Relaxed surfaces of RuSrSiLi2 (Cmcm)

Miller indices refer to the conventional cell with roughly a = 4.3 Å, b = 24.7 Å, c = 4.3 Å. A slab's termination, or an adsorbate's site, needn't be the most stable one. Unless it was free, the lattice is the bulk crystal's, which may come from another functional.

A (010) slab (4 Li, 2 Ru, 2 Si and 2 Sr atoms), relaxed in r2SCAN with the first 2 atoms held:
10
Lattice="4.2338 0 0 0 4.2396 0 0 0 26.0158" pbc="T T F"
Si 1.058 0 11.232
Sr 3.175 2.12 12.711
Sr 1.058 0 7.789
Si 3.175 2.12 9.144
Ru 3.175 0 10.205
Ru 1.058 2.12 10.207
Li 3.175 0 15.932
Li 1.058 2.12 15.933
Li 3.175 2.12 18.076
Li 1.058 0 18.199
